Relaxed structures from a DFT study of these cases:
- an O vacancy near the interface of amorphous HfO2 on amorphous InGaZn4O7
- an O vacancy with added H near the interface of amorphous HfO2 on amorphous InGaZn4O7

They can include metastable forms and reference structures, such as a clean host or a free molecule. Learned potentials proposed many of the starting structures, and made any amorphous part.

A periodic cell (Ga11HHf40In11O156Zn44, charge +3), relaxed in r2SCAN:
263
Lattice="11 0 0 0 11 0 0 0 26.5684" pbc="T T T"
O 4.385 8.579 0.143
O 10.935 7.08 0.546
O 2.958 6.427 0.635
In 1.429 2.493 0.867
O 6.754 8.95 0.94
O 9.702 9.463 0.862
Zn 7.322 7.093 1.139
Zn 0.129 10.765 1.071
O 6.161 5.529 1.278
O 1.88 9.958 1.339
Zn 5.875 1.783 1.456
O 1.265 4.459 1.492
Zn 2.857 8.338 1.453
O 5.153 10.967 1.515
In 7.981 10.485 1.609
O 10.828 1.54 2.033
Zn 4.418 5.979 1.975
Zn 3.301 0.042 2.149
Zn 10.167 7.893 2.188
O 7.776 1.428 2.298
O 2.599 1.835 2.486
O 5.356 3.26 2.548
Zn 5.516 9.132 2.548
O 8.883 4.115 2.671
Zn 6.908 4.357 2.681
Ga 9.273 2.35 2.779
O 8.415 7.248 2.79
O 4.213 7.782 2.863
Zn 1.454 5.175 3.233
O 3.435 5.413 3.615
O 7.031 9.952 3.595
Zn 0.962 1.84 3.73
In 3.712 3.206 3.736
O 0.104 6.524 3.651
O 10.244 9.185 3.91
O 3.989 10.568 3.999
In 9.043 5.696 4.122
Zn 5.781 0.253 4.388
Zn 8.201 8.67 4.437
O 9.943 1.886 4.519
O 1.703 3.522 4.451
O 7.078 4.894 4.599
Ga 3.597 7.046 4.602
O 2.179 8.37 4.566
Zn 10.127 10.949 4.721
Ga 0.393 7.972 4.773
O 5.027 2.078 5.03
O 1.27 0.309 5.106
Ga 2.735 10.041 5.173
Zn 6.36 3.386 5.47
O 8.276 7.199 5.679
O 5.04 7.409 5.693
Zn 1.059 4.695 5.922
O 10.061 4.974 5.872
Zn 9.569 3.08 6.106
Zn 6.523 6.172 6.054
O 8.899 10.433 6.129
O 2.383 6.114 6.256
O 6.007 10.877 6.395
O 0.097 7.965 6.589
Ga 1.194 1.368 6.65
O 7.769 2.453 6.743
Zn 5.382 9.011 6.703
Zn 4.68 1.34 6.777
Ga 7.687 0.537 6.947
O 0.457 3.006 6.948
O 5.387 4.555 6.882
O 3.28 9.511 6.898
In 9.488 6.583 7.324
O 2.865 1.168 7.422
Zn 3.729 5.33 7.449
Zn 10.186 9.591 7.36
Zn 2 7.698 7.542
O 0.162 0.284 7.741
O 7.688 5.527 8.002
O 6.374 8.375 8.319
In 6.634 3.677 8.399
O 5.249 2.072 8.513
Ga 2.656 10.49 8.475
Zn 0.648 3.937 8.716
O 7.707 0.32 8.77
O 10.715 5.636 8.777
O 3.518 6.929 8.82
O 9.404 8.427 8.772
O 2.615 4.191 8.879
O 1.516 9.079 8.916
Zn 3.32 2.398 9.194
Zn 4.644 8.407 9.362
Ga 0.251 0.968 9.456
Zn 5.763 0.58 9.604
In 6.759 6.504 9.569
O 4.214 10.292 9.601
O 10.696 2.645 9.829
In 7.717 9.398 9.796
O 2.052 0.806 9.854
O 5.368 4.958 10.042
In 10.927 8.967 10.289
O 7.395 3.168 10.44
In 3.312 5.551 10.411
O 10.123 10.922 10.415
Zn 8.272 1.396 10.466
Ga 10.273 5.971 10.502
O 6.075 8.066 10.81
O 8.416 6.191 10.924
O 4.049 2.173 11.046
O 6.896 0.041 11.119
O 0.497 7.178 11.18
Zn 5.572 3.39 11.302
In 3.349 0.041 11.507
O 8.914 8.94 11.535
Zn 8.402 4.339 11.664
Zn 10.782 2.698 11.765
O 10.404 4.617 11.777
O 1.612 9.894 12.034
O 2.306 4.65 12.08
O 3.718 6.954 12.103
Zn 2.072 8.039 12.181
O 9.129 1.641 12.345
Zn 9.466 10.671 12.266
Zn 2.721 2.736 12.43
Ga 5.198 8.027 12.451
Zn 8.267 7.455 12.565
O 4.705 9.791 12.667
O 1.005 1.954 13.042
Zn 6.422 10.826 12.964
O 5.125 4.045 13.136
Zn 0.646 5.502 13.06
O 3.661 1.047 13.424
Zn 3.523 5.254 13.516
O 6.465 7.132 13.466
O 8.174 4.22 13.631
Zn 1.109 10.911 13.74
O 6.638 1.677 13.796
O 1.44 7.203 13.821
Ga 8.353 2.374 13.881
O 10.198 10.018 13.947
Zn 6.437 5.163 13.965
O 9.455 6.826 13.981
Zn 10.802 8.156 14.325
O 7.074 9.619 14.377
Hf 4.817 2.315 14.541
O 2.905 3.294 14.648
Zn 4.103 10.355 14.633
O 0.019 4.53 14.702
Hf 0.933 2.712 15.022
O 4.512 8.374 14.988
O 2.24 9.768 15.008
O 9.646 2.147 15.214
Hf 9.258 5.336 15.33
O 3.243 5.847 15.347
Hf 8.743 10.192 15.401
Hf 2.593 7.767 15.485
O 0.946 0.83 15.614
O 7.144 5.99 15.617
Hf 6.409 7.916 15.573
O 4.869 0.782 15.915
O 5.186 3.771 15.961
O 0.668 8.015 16.224
O 8.389 8.374 16.212
O 7.794 0.684 16.362
O 8.143 3.99 16.458
O 10.209 10.013 16.718
Hf 3.332 4.409 16.758
O 1.726 3.221 16.879
Hf 1.268 10.284 16.894
O 5.34 6.661 17.147
Hf 8.906 2.266 17.183
O 9.748 6.067 17.169
O 6.024 9.476 17.305
Hf 6.492 4.843 17.368
O 2.932 8.721 17.405
Hf 6.11 0.641 17.523
Hf 10.102 8.02 17.53
H 6.737 9.212 17.912
O 10.325 3.573 18.043
O 1.936 0.651 18.127
O 2.75 5.903 18.138
O 7.074 2.486 18.182
O 10.1 1.061 18.359
O 4.735 4.17 18.386
Hf 4.01 7.431 18.431
Hf 0.876 2.233 18.597
O 0.258 9.38 18.732
O 7.57 5.756 18.823
O 8.67 8.601 18.904
O 7.432 0.1 19.057
O 4.892 1.287 19.092
Hf 9.492 5.103 19.187
O 0.274 6.829 19.348
O 2.195 3.621 19.429
Hf 9.36 10.53 19.578
O 5.568 7.636 19.799
Hf 4.131 3.224 20.056
Hf 1.724 5.496 20.12
O 8.659 3.476 20.184
Hf 7.237 1.886 20.334
O 2.861 7.449 20.326
Hf 7.624 7.678 20.35
Hf 1.057 8.67 20.392
O 2.438 10.197 20.486
Hf 4.304 0 20.573
O 0.594 1.89 20.592
O 10.87 4.617 20.737
O 8.971 1.005 20.887
O 8.948 6.349 20.932
O 5.884 3.339 21.016
O 3.563 4.955 21.128
O 10.907 10.271 21.086
O 3.369 1.558 21.274
O 8.38 9.435 21.278
O 6.11 0.497 21.417
Hf 9.966 2.674 21.592
Hf 4.684 7.375 21.687
Hf 1.54 0.585 21.887
O 4.671 9.443 21.859
O 10.929 7.948 22.084
O 1.411 5.951 22.24
O 6.664 7.982 22.193
O 5.724 5.831 22.533
Hf 10.174 5.867 22.499
O 7.87 2.541 22.553
Hf 6.506 10.046 22.793
Hf 6.526 4.033 22.925
Hf 9.832 9.832 22.855
O 10.819 1.105 22.957
O 1.754 3.283 22.996
O 1.706 9.665 23.003
Hf 2.985 4.694 23.135
O 10.286 3.909 23.19
O 3.521 7.256 23.314
O 8.248 5.471 23.414
Hf 1.479 7.675 23.523
O 8.239 10.882 23.532
O 4.622 3.449 23.593
O 2.289 0.973 23.814
O 8.791 8.259 23.809
Hf 7.094 7.048 24.124
O 5.717 0.539 24.199
Hf 0.554 2.43 24.492
O 10.895 6.661 24.473
O 5.989 8.844 24.518
Hf 7.73 1.47 24.695
O 10.805 9.587 24.702
O 2.409 5.683 24.824
Hf 4.036 1.876 24.858
O 7.181 3.547 24.903
Zn 9.143 4.091 24.902
O 9.527 2.058 25.075
Hf 1.841 10.398 25.07
O 5.559 6.047 25.183
O 2.141 8.368 25.31
Hf 3.898 7.14 25.475
O 2.412 2.882 25.625
O 3.671 0.011 25.749
O 10.988 4.054 25.743
Hf 9.817 8.073 25.674
O 8.15 6.972 25.92
O 0.786 0.86 26.053
Hf 5.544 10.149 26.105
Zn 5.918 4.369 26.247
O 7.303 0.328 26.302
O 5.172 2.544 26.331
Hf 1.083 5.605 26.422

A periodic cell (Ga11HHf40In11O156Zn44, net moment 1 μB), relaxed in r2SCAN:
263
Lattice="11 0 0 0 11 0 0 0 26.5684" pbc="T T T"
O 4.419 8.605 0.109
O 10.934 7.098 0.527
O 2.971 6.449 0.649
O 9.723 9.48 0.846
In 1.47 2.509 0.868
O 6.793 8.958 0.892
Zn 7.35 7.096 1.112
Zn 0.144 10.784 1.068
O 6.182 5.545 1.297
O 1.909 9.983 1.295
Zn 5.899 1.791 1.445
O 1.28 4.476 1.483
Zn 2.896 8.368 1.45
O 5.188 10.968 1.49
In 7.998 10.502 1.589
O 10.853 1.56 2.022
Zn 4.437 5.987 1.985
Zn 3.339 0.056 2.128
Zn 10.168 7.904 2.18
O 7.796 1.442 2.287
O 2.625 1.839 2.483
O 5.365 3.261 2.543
Zn 5.553 9.127 2.504
O 8.893 4.123 2.663
Zn 6.915 4.354 2.697
Ga 9.292 2.36 2.779
O 8.421 7.251 2.769
O 4.24 7.793 2.852
Zn 1.462 5.175 3.235
O 3.447 5.414 3.606
O 0.106 6.52 3.629
O 7.05 9.952 3.566
Zn 0.979 1.836 3.73
In 3.733 3.208 3.756
O 10.265 9.182 3.885
O 3.991 10.565 3.977
In 9.037 5.708 4.12
Zn 5.788 0.232 4.381
O 1.709 3.526 4.434
O 9.954 1.878 4.511
O 2.19 8.358 4.535
Zn 8.215 8.705 4.476
O 7.081 4.878 4.612
Ga 3.608 7.033 4.612
Zn 10.144 10.94 4.723
Ga 0.404 7.961 4.758
O 5.04 2.055 5.022
O 1.272 0.293 5.088
Ga 2.746 10.028 5.159
Zn 6.381 3.358 5.489
O 8.279 7.195 5.664
O 5.062 7.388 5.682
Zn 1.055 4.69 5.921
O 10.057 4.964 5.857
Zn 9.569 3.069 6.11
Zn 6.526 6.14 6.095
O 8.89 10.369 6.093
O 2.398 6.101 6.241
O 6.008 10.842 6.376
Ga 1.188 1.349 6.644
O 0.102 7.938 6.566
O 7.777 2.413 6.732
Zn 5.371 8.979 6.731
Zn 4.682 1.312 6.77
Ga 7.694 0.495 6.93
O 0.466 2.997 6.927
O 5.356 4.501 6.879
O 3.292 9.48 6.875
In 9.473 6.571 7.325
O 2.858 1.122 7.399
Zn 10.206 9.563 7.364
Zn 3.709 5.289 7.475
Zn 1.998 7.669 7.54
O 0.094 0.303 7.707
O 7.642 5.521 7.965
O 6.353 8.337 8.337
In 6.601 3.642 8.416
O 5.23 2.017 8.514
Ga 2.671 10.458 8.464
O 7.706 0.268 8.748
Zn 0.64 3.887 8.718
O 10.693 5.577 8.748
O 3.485 6.895 8.837
O 9.413 8.392 8.754
O 1.467 9.088 8.847
O 2.605 4.143 8.883
Zn 3.321 2.356 9.212
Ga 0.239 0.929 9.444
Zn 4.635 8.354 9.416
Zn 5.759 0.527 9.607
In 6.734 6.448 9.595
O 4.201 10.248 9.598
O 2.044 0.776 9.836
O 10.67 2.601 9.82
In 7.712 9.338 9.79
O 5.338 4.894 10.047
In 10.944 8.938 10.307
Zn 8.269 1.362 10.428
O 7.37 3.123 10.432
In 3.282 5.507 10.44
O 10.111 10.884 10.402
Ga 10.271 5.914 10.479
O 6.044 7.994 10.844
O 8.419 6.125 10.901
O 4.061 2.101 11.063
O 0.523 7.112 11.111
O 6.909 10.986 11.104
Zn 5.568 3.355 11.364
O 8.927 8.865 11.512
In 3.335 10.987 11.527
Zn 8.399 4.275 11.665
Zn 10.755 2.63 11.77
O 10.398 4.556 11.752
O 1.592 9.802 11.954
O 2.267 4.601 12.091
O 3.701 6.873 12.129
Zn 2.062 7.953 12.175
Zn 9.389 10.629 12.242
O 9.075 1.607 12.321
Zn 2.734 2.679 12.4
Ga 5.17 7.941 12.527
Zn 8.279 7.384 12.554
O 4.696 9.722 12.613
Zn 6.364 10.777 12.941
O 1.009 1.836 12.982
Zn 0.571 5.448 13.068
O 5.141 4 13.186
O 6.514 7.04 13.445
O 3.713 0.932 13.488
O 8.17 4.12 13.61
Zn 3.499 5.139 13.589
Zn 1.039 10.863 13.678
O 6.534 1.605 13.81
O 1.365 7.135 13.797
Ga 8.257 2.281 13.88
O 9.501 6.685 13.929
O 10.183 9.989 13.891
Zn 6.459 5.096 14
Zn 10.717 8.137 14.319
O 7.121 9.595 14.315
O 2.946 3.213 14.42
Zn 4.064 10.256 14.618
Hf 4.797 2.227 14.689
O 10.921 4.301 14.669
O 4.473 8.219 14.802
O 2.16 9.736 14.919
Hf 1.113 2.704 14.969
O 9.282 1.546 15.225
Hf 9.25 5.261 15.364
O 3.121 5.762 15.424
Hf 2.544 7.707 15.424
Hf 8.708 10.354 15.366
O 0.944 0.874 15.603
Hf 6.462 7.866 15.552
O 7.216 5.91 15.653
O 4.745 0.699 16.066
O 5.118 3.778 16.058
O 8.426 8.375 16.14
O 0.617 7.965 16.181
O 8.175 3.776 16.292
O 7.482 0.482 16.545
O 10.205 10.024 16.629
O 1.811 3.306 16.81
Hf 1.262 10.3 16.851
O 5.801 9.113 17.027
Hf 3.381 4.596 17.077
O 5.369 6.593 17.142
O 9.767 6.043 17.173
O 2.863 8.783 17.235
Hf 8.688 2.06 17.276
Hf 6.572 4.74 17.413
Hf 10.049 8.062 17.452
Hf 5.838 0.049 17.682
O 1.95 0.684 18.078
O 10.24 3.516 18.098
O 2.925 6.19 18.249
Hf 4.335 7.933 18.233
O 10.17 1.042 18.288
O 7.251 2.938 18.413
Hf 0.914 2.294 18.506
O 4.861 4.263 18.51
O 0.268 9.427 18.674
O 7.639 5.893 18.848
O 8.708 8.704 18.905
O 7.548 0.371 18.987
O 4.858 9.753 19.108
O 5.053 1.442 19.201
O 2.319 3.773 19.218
Hf 9.546 5.082 19.207
O 0.372 6.908 19.372
Hf 9.398 10.616 19.576
H 5.634 7.319 19.851
Hf 1.881 5.654 20.046
Hf 4.18 3.2 20.089
Hf 7.714 7.652 20.268
Hf 7.24 2.004 20.374
O 8.665 3.673 20.446
O 2.936 7.597 20.421
Hf 1.088 8.749 20.35
O 0.681 1.979 20.519
O 2.425 10.29 20.56
Hf 4.375 10.959 20.599
O 10.982 4.672 20.704
O 9.035 1.144 20.855
O 9.074 6.464 20.917
O 5.886 3.42 21.103
O 10.926 10.345 21.06
O 3.359 1.649 21.242
O 3.568 4.981 21.173
O 8.405 9.518 21.291
O 6.201 0.493 21.42
Hf 10.09 2.744 21.563
Hf 4.649 7.432 21.721
Hf 1.61 0.679 21.87
O 6.684 7.987 22.028
O 4.702 9.461 21.971
O 10.977 8.028 22.077
O 1.442 6.012 22.265
Hf 10.253 5.9 22.473
O 5.714 5.908 22.61
O 7.797 2.517 22.653
Hf 6.65 10.028 22.712
Hf 9.905 9.886 22.842
O 10.854 1.156 22.938
O 1.729 3.284 22.966
Hf 6.544 4.088 22.964
O 1.718 9.733 23.047
Hf 2.963 4.696 23.131
O 10.302 3.959 23.189
O 8.264 5.509 23.363
O 3.553 7.303 23.355
Hf 1.505 7.738 23.514
O 4.627 3.5 23.63
O 8.307 10.911 23.552
O 2.332 1.015 23.831
O 8.797 8.301 23.776
Hf 7.116 7.071 24.09
O 5.748 0.587 24.213
O 10.916 6.708 24.448
Hf 0.563 2.449 24.504
O 6.076 8.875 24.46
Hf 7.747 1.518 24.655
O 10.819 9.618 24.712
O 2.428 5.694 24.833
Hf 4.077 1.893 24.85
Zn 9.161 4.136 24.896
O 7.216 3.613 24.954
O 9.552 2.097 25.076
Hf 1.875 10.426 25.083
O 5.595 6.096 25.217
O 2.151 8.388 25.324
Hf 3.91 7.141 25.489
O 2.425 2.913 25.619
Hf 9.826 8.098 25.648
O 0.001 4.099 25.728
O 3.706 0.032 25.752
O 8.176 6.963 25.884
Hf 5.594 10.175 26.049
O 0.802 0.886 26.051
O 7.325 0.356 26.292
O 5.177 2.58 26.344
Zn 5.937 4.397 26.27
Hf 1.099 5.631 26.421

A periodic cell (Ga11HHf40In11O156Zn44, charge +2, net moment 1 μB), relaxed in r2SCAN:
263
Lattice="11 0 0 0 11 0 0 0 26.5684" pbc="T T T"
O 4.386 8.571 0.118
O 10.929 7.075 0.543
O 2.958 6.414 0.626
In 1.421 2.497 0.868
O 6.745 8.946 0.942
O 9.697 9.458 0.858
Zn 7.319 7.09 1.145
Zn 0.111 10.771 1.074
O 1.891 9.966 1.226
O 6.157 5.528 1.268
Zn 2.865 8.341 1.446
Zn 5.869 1.779 1.461
O 1.256 4.463 1.486
O 5.15 10.962 1.501
In 7.976 10.475 1.622
O 10.819 1.54 2.026
Zn 4.416 5.968 1.978
Zn 3.295 0.041 2.124
Zn 10.157 7.886 2.193
O 7.767 1.427 2.288
O 2.59 1.826 2.478
O 5.335 3.267 2.523
Zn 5.51 9.126 2.564
O 8.873 4.115 2.66
Zn 6.896 4.353 2.68
Ga 9.262 2.35 2.78
O 8.406 7.25 2.786
O 4.199 7.777 2.847
Zn 1.443 5.175 3.232
O 3.427 5.407 3.604
O 0.094 6.527 3.638
O 7.024 9.952 3.593
Zn 0.952 1.839 3.73
In 3.705 3.203 3.739
O 10.244 9.188 3.896
O 3.98 10.56 3.972
In 9.029 5.699 4.12
Zn 5.769 0.256 4.386
O 1.692 3.523 4.436
O 9.937 1.885 4.513
O 2.171 8.373 4.538
Zn 8.203 8.699 4.477
O 7.065 4.894 4.589
Ga 3.578 7.032 4.609
Zn 10.132 10.948 4.724
Ga 0.389 7.972 4.767
O 5.024 2.078 5.02
O 1.264 0.307 5.097
Ga 2.732 10.038 5.162
Zn 6.363 3.384 5.478
O 8.272 7.197 5.676
O 5.044 7.414 5.663
Zn 1.059 4.697 5.916
O 10.06 4.976 5.863
Zn 9.569 3.081 6.108
Zn 6.516 6.171 6.054
O 8.883 10.399 6.106
O 2.395 6.12 6.228
O 5.998 10.873 6.385
Ga 1.19 1.368 6.646
O 0.101 7.964 6.582
O 7.771 2.44 6.728
Zn 5.374 9.003 6.699
Zn 4.681 1.345 6.775
Ga 7.685 0.525 6.932
O 0.46 3.011 6.941
O 5.389 4.556 6.88
O 3.274 9.501 6.885
In 9.488 6.58 7.323
O 2.861 1.156 7.41
Zn 3.724 5.324 7.447
Zn 10.188 9.59 7.357
Zn 1.999 7.702 7.537
O 0.125 0.304 7.727
O 7.698 5.52 7.998
O 6.37 8.365 8.31
In 6.645 3.668 8.396
O 5.244 2.072 8.513
Ga 2.665 10.489 8.47
Zn 0.646 3.938 8.711
O 7.707 0.313 8.757
O 10.725 5.643 8.781
O 3.502 6.932 8.81
O 9.405 8.428 8.768
O 2.614 4.19 8.87
O 1.503 9.094 8.905
Zn 3.32 2.399 9.191
Ga 0.249 0.971 9.448
Zn 4.645 8.4 9.352
Zn 5.772 0.573 9.592
In 6.76 6.496 9.566
O 4.216 10.289 9.6
O 2.051 0.809 9.845
O 10.696 2.648 9.834
In 7.714 9.393 9.79
O 5.362 4.961 10.052
In 10.919 8.968 10.282
In 3.306 5.553 10.405
O 10.123 10.931 10.418
Zn 8.285 1.397 10.455
O 7.398 3.165 10.452
Ga 10.279 5.971 10.505
O 6.075 8.071 10.807
O 8.421 6.193 10.931
O 6.909 0.047 11.118
O 4.043 2.176 11.051
O 0.501 7.184 11.188
Zn 5.571 3.391 11.298
In 3.358 0.05 11.503
O 8.917 8.941 11.54
Zn 8.406 4.338 11.665
Zn 10.786 2.7 11.767
O 10.407 4.622 11.789
O 2.309 4.656 12.099
O 3.722 6.96 12.121
O 1.624 9.911 12.052
Zn 2.074 8.049 12.172
Zn 9.459 10.673 12.266
O 9.14 1.644 12.359
Zn 2.721 2.744 12.427
Ga 5.202 8.04 12.443
Zn 8.269 7.452 12.561
O 4.713 9.804 12.68
Zn 6.434 10.834 12.959
O 1.01 1.973 13.063
O 5.128 4.047 13.147
Zn 0.663 5.506 13.059
O 3.662 1.065 13.434
Zn 3.545 5.287 13.506
O 6.463 7.143 13.473
O 8.182 4.229 13.648
Zn 1.114 10.926 13.743
O 6.647 1.679 13.812
O 1.441 7.221 13.823
Ga 8.36 2.38 13.885
Zn 6.443 5.173 13.96
O 9.446 6.839 14.001
O 10.198 10.029 13.956
Zn 10.8 8.166 14.312
O 7.069 9.625 14.389
Hf 4.823 2.324 14.542
Zn 4.108 10.366 14.633
O 2.915 3.301 14.695
O 0.034 4.55 14.716
Hf 0.935 2.725 15.037
O 4.51 8.386 15.008
O 2.244 9.787 15.024
O 9.65 2.184 15.231
Hf 9.262 5.335 15.33
O 3.246 5.86 15.349
Hf 8.74 10.195 15.404
Hf 2.59 7.779 15.482
O 0.935 0.841 15.629
O 7.142 5.994 15.624
Hf 6.408 7.922 15.571
O 4.874 0.791 15.923
O 5.201 3.777 15.971
O 0.666 8.03 16.227
O 8.385 8.381 16.224
O 7.801 0.694 16.366
O 8.15 4.009 16.494
Hf 3.337 4.406 16.741
O 10.201 10.021 16.73
O 1.724 3.228 16.902
Hf 1.262 10.289 16.897
Hf 8.91 2.274 17.194
O 9.75 6.072 17.174
O 5.339 6.665 17.154
O 6.028 9.486 17.309
Hf 6.49 4.857 17.374
O 2.925 8.716 17.417
Hf 6.114 0.645 17.524
Hf 10.098 8.024 17.527
H 6.742 9.219 17.914
O 1.94 0.646 18.137
O 10.332 3.575 18.056
O 2.745 5.891 18.145
O 7.074 2.483 18.192
O 10.102 1.064 18.368
O 4.734 4.171 18.39
Hf 4 7.422 18.434
Hf 0.88 2.229 18.605
O 0.254 9.379 18.737
O 7.568 5.775 18.838
O 8.673 8.599 18.912
O 7.437 0.099 19.06
O 4.889 1.285 19.094
Hf 9.495 5.106 19.188
O 0.275 6.826 19.354
O 2.195 3.609 19.451
Hf 9.361 10.527 19.583
O 5.562 7.633 19.799
Hf 4.134 3.219 20.054
Hf 1.726 5.49 20.122
O 8.659 3.478 20.186
Hf 7.24 1.885 20.336
O 2.858 7.444 20.333
Hf 7.621 7.666 20.344
Hf 1.056 8.665 20.393
O 2.438 10.19 20.496
O 0.598 1.881 20.6
Hf 4.305 10.994 20.575
O 10.871 4.613 20.738
O 8.974 1.005 20.89
O 8.953 6.348 20.937
O 5.885 3.335 21.019
O 3.567 4.953 21.13
O 10.909 10.266 21.091
O 3.374 1.548 21.285
O 8.375 9.436 21.283
O 6.113 0.492 21.413
Hf 9.97 2.672 21.592
Hf 4.686 7.368 21.687
Hf 1.544 0.577 21.902
O 4.678 9.438 21.858
O 10.933 7.942 22.084
O 1.413 5.942 22.242
O 6.667 7.973 22.188
O 5.73 5.825 22.524
Hf 10.175 5.865 22.504
O 7.871 2.539 22.552
Hf 6.524 10.038 22.781
Hf 6.528 4.029 22.928
Hf 9.839 9.828 22.862
O 10.816 1.099 22.959
O 1.755 3.262 22.989
O 1.706 9.658 23.017
Hf 2.979 4.678 23.131
O 10.289 3.906 23.189
O 3.527 7.256 23.317
O 8.25 5.466 23.415
Hf 1.485 7.67 23.523
O 8.247 10.88 23.532
O 4.623 3.444 23.59
O 2.278 0.958 23.833
O 8.798 8.252 23.803
Hf 7.098 7.045 24.123
O 5.728 0.537 24.19
Hf 0.554 2.415 24.496
O 10.895 6.657 24.471
O 6.013 8.845 24.509
Hf 7.726 1.462 24.699
O 10.801 9.588 24.712
O 2.407 5.669 24.815
Hf 4.038 1.869 24.853
O 7.185 3.543 24.904
Zn 9.148 4.082 24.902
O 9.527 2.054 25.073
Hf 1.845 10.383 25.114
O 5.562 6.036 25.171
O 2.129 8.344 25.317
Hf 3.897 7.12 25.473
O 2.418 2.876 25.625
O 3.687 0.005 25.739
O 10.992 4.048 25.738
Hf 9.816 8.072 25.678
O 8.146 6.974 25.919
O 0.778 0.866 26.053
Hf 5.556 10.141 26.102
O 7.317 0.311 26.298
O 5.182 2.53 26.319
Zn 5.921 4.36 26.252
Hf 1.082 5.606 26.418
